Relaxed structures from a DFT study of the aqueous cleavage of the Si-Ge bond of Si(OSiH3)3-GeH3 (a cluster model of SiGe under its native oxide) by HF2⁻; 3 further explicit waters

They can include metastable forms and fragments. Learned potentials proposed many of the starting structures.

The reactants' complex (2 F, 1 Ge, 19 H, 6 O and 4 Si atoms, charge -1, singlet), relaxed in B3LYP-D4 in a continuum of water:
32
pbc="F F F"
Si 1.959 -0.866 -1.761
O 0.745 0.017 -1.039
Si -0.831 -0.21 -0.647
O -0.881 -1.349 0.541
Si -1.662 -2.797 0.794
O -1.611 -0.863 -1.92
Si -2.348 -0.748 -3.389
Ge -1.816 1.831 0.061
F 0.995 3.292 2.326
F 0.429 1.564 3.707
O 1.095 -0.773 2.601
O 3.445 0.16 1.406
O 2.161 2.338 0.117
H 1.493 -1.33 -3.089
H 2.297 -2.035 -0.918
H 3.124 0.028 -1.913
H -3.121 -2.612 0.625
H -1.351 -3.213 2.178
H -1.168 -3.807 -0.17
H -3.159 0.491 -3.444
H -1.319 -0.72 -4.455
H -3.218 -1.934 -3.557
H -3.293 1.844 -0.377
H -1.755 1.959 1.592
H -1.099 3.032 -0.58
H 0.708 2.435 3.018
H 0.799 0.074 3.014
H 0.424 -0.973 1.924
H 3.106 0.959 0.946
H 2.637 -0.226 1.815
H 1.531 1.729 -0.306
H 1.683 2.704 0.899

The products' complex (2 F, 1 Ge, 19 H, 6 O and 4 Si atoms, charge -1, singlet), relaxed in B3LYP-D4 in a continuum of water:
32
pbc="F F F"
Si 1.448 -3.197 -0.283
O 1.399 -1.587 0.101
Si 0.454 -0.337 -0.492
O -1.005 0.008 0.254
Si -2.522 -0.616 0.019
O 0.927 0.499 -1.846
Si 0.67 0.299 -3.459
Ge -1.675 3.285 -0.943
F -0.384 -1.505 -1.518
F 1.251 0.761 0.511
O 2.853 -0.938 2.401
O 0.92 0.152 4.143
O -0.91 1.579 2.55
H 2.517 -3.778 0.566
H 1.799 -3.408 -1.706
H 0.17 -3.877 0.031
H -3.029 -0.327 -1.341
H -2.556 -2.075 0.273
H -3.396 0.058 1.009
H -0.772 0.291 -3.801
H 1.297 -0.951 -3.956
H 1.31 1.452 -4.138
H -2.746 2.777 0.036
H -2.056 4.699 -1.42
H -0.311 3.336 -0.239
H 3.142 -1.811 2.706
H -1.604 2.345 -2.156
H 2.361 -1.114 1.567
H 0.302 0.662 3.573
H 1.587 -0.223 3.527
H -0.878 1.084 1.7
H -0.563 2.457 2.332

An intermediate (2 F, 1 Ge, 19 H, 6 O and 4 Si atoms, charge -1, singlet), relaxed in B3LYP-D4 in a continuum of water:
32
pbc="F F F"
Si -1.934 -0.514 -1.944
O -0.681 -0.149 -0.924
Si 0.38 -1.166 -0.092
O 1.901 -1.361 -0.766
Si 2.542 -2.38 -1.886
O 0.946 0.166 0.912
Si 2.457 0.767 1.118
Ge -0.394 -2.426 1.793
F -3.939 3.155 0.047
F -0.216 -2.531 -1.082
O -0.05 2.509 -1.288
O -0.991 1.263 2.46
O -1.637 3.281 0.778
H -2.626 0.771 -2.208
H -1.463 -1.066 -3.236
H -2.894 -1.45 -1.314
H 3.972 -2.008 -2.029
H 2.464 -3.797 -1.452
H 1.883 -2.235 -3.207
H 2.365 1.817 2.166
H 3.422 -0.262 1.582
H 2.993 1.4 -0.115
H -1.944 -2.502 1.82
H 0.026 -1.872 3.178
H 0.084 -3.9 1.755
H 0.897 2.694 -1.206
H -0.146 1.542 -1.123
H -1.033 3.082 0.015
H -0.284 0.829 1.916
H -1.683 0.591 2.552
H -1.452 2.555 1.432
H -2.967 3.196 0.35

An intermediate (2 F, 1 Ge, 19 H, 6 O and 4 Si atoms, charge -1, singlet), relaxed in B3LYP-D4 in a continuum of water:
32
pbc="F F F"
Si -1.368 -1.751 0.875
O -0.393 -1.481 -0.448
Si -0.375 -0.901 -1.959
O -1.834 -0.495 -2.48
Si -3.098 0.541 -2.727
O 0.722 0.252 -2.113
Si 1.352 1.761 -2.325
Ge -0.952 2.176 0.785
F 1.721 0.14 3.932
F 0.117 -2.12 -2.884
O 1.994 -2.455 3.065
O 2.383 -1.394 0.546
O 2.038 1.013 1.739
H -1.2 -3.171 1.259
H -0.925 -0.872 1.976
H -2.775 -1.48 0.512
H -4.046 0.447 -1.597
H -2.598 1.924 -2.879
H -3.766 0.107 -3.977
H 2.359 2.009 -1.272
H 0.272 2.77 -2.267
H 2.001 1.798 -3.657
H -1.475 3.539 0.128
H -1.76 1.236 -0.225
H -2.089 2.128 1.913
H 1.176 1.412 1.409
H 2.755 -2.881 3.487
H 2.303 -1.88 1.402
H 1.91 -1.583 3.509
H 2.18 0.188 1.196
H 1.848 0.56 2.965
H 1.523 -1.535 0.112
